Relaxed point defects in NbBO4 (I41/amd)

Each is one defect in a periodic cell, named by the atoms that it adds and removes. Nearby atoms may have rearranged, and its site needn't be the most stable one. Unless it was free, the lattice is the bulk crystal's, which may come from another functional.

One O vacancy (B16Nb16O63), relaxed in r2SCAN:
95
Lattice="6.2381 -6.2381 5.4743 6.2381 6.2381 5.4743 -6.2381 6.2381 5.4743" pbc="T T T"
B 0 1.795 2.201
O -1.111 1.555 3.005
O 1.111 1.555 3.005
Nb 3.144 1.559 3.425
O 3.109 -2.669 3.836
O 3.132 -0.444 3.843
O -3.116 3.565 3.835
O 3.116 3.565 3.835
O 0 3.556 4.386
B 3.119 -1.558 4.794
Nb 0 1.554 4.835
B -3.111 4.68 4.793
B 3.111 4.68 4.793
O 2.013 1.56 5.205
O 4.236 1.565 5.207
O 2.006 -1.555 5.749
O -4.224 4.69 5.74
O 4.224 4.69 5.74
O 4.229 -1.566 5.755
O -2.003 4.675 5.755
O 2.003 4.675 5.755
Nb 6.238 4.675 6.11
Nb 6.238 -1.545 6.155
B 3.124 1.561 6.166
Nb 0 4.681 6.174
O 6.238 -3.622 6.592
O 0 0.444 6.576
O 6.238 0.441 6.576
O 0 2.665 6.587
O 6.238 2.663 6.589
O 0 6.692 6.571
O 3.131 0.447 7.117
O 3.127 2.672 7.122
O -3.103 6.69 7.128
O 3.103 6.69 7.128
Nb 3.119 -1.558 7.53
B 0 1.55 7.547
B 6.238 1.556 7.538
Nb -3.127 4.68 7.531
Nb 3.127 4.68 7.531
B 0 7.801 7.524
O 5.131 -1.578 7.938
O 7.345 -1.578 7.938
O -1.11 4.675 7.949
O 1.11 4.675 7.949
O 5.126 4.775 7.923
O 7.35 4.775 7.923
O -1.123 1.532 8.478
O 1.123 1.532 8.478
O 5.126 1.551 8.492
O 7.35 1.551 8.492
O -1.108 7.802 8.487
O 1.108 7.802 8.487
B 6.238 -1.563 8.904
Nb 3.109 1.559 8.903
Nb 9.367 1.559 8.903
B 0 4.672 8.913
B 6.238 4.727 8.874
Nb 3.094 7.798 8.899
O 3.135 -0.452 9.305
O 9.341 -0.452 9.305
O 3.129 3.57 9.31
O 3.106 5.795 9.318
O 6.238 3.59 9.826
O 0 9.793 9.829
O 6.238 -0.454 9.859
O 0 3.583 9.889
O 0 5.804 9.859
O 6.238 5.812 9.867
Nb 0 1.515 10.269
Nb 6.238 1.566 10.257
B 3.119 4.68 10.268
Nb 0 7.804 10.278
O 2.004 1.532 10.698
O 10.472 1.532 10.698
O 4.231 1.565 10.677
O 8.245 1.565 10.677
O 2.002 7.803 10.681
O 4.225 7.798 10.679
O 2.01 4.672 11.229
O 4.232 4.683 11.224
B 3.122 1.555 11.638
B 9.354 1.555 11.638
Nb 6.238 4.675 11.625
B 3.114 7.799 11.64
O 6.238 2.677 12.04
O 3.123 2.67 12.596
O 9.353 2.67 12.596
O 3.107 6.685 12.591
O 3.112 8.91 12.596
Nb 3.119 4.68 13.005
O 5.127 4.688 13.413
O 7.349 4.688 13.413
B 6.238 4.67 14.361
O 6.238 5.78 15.355
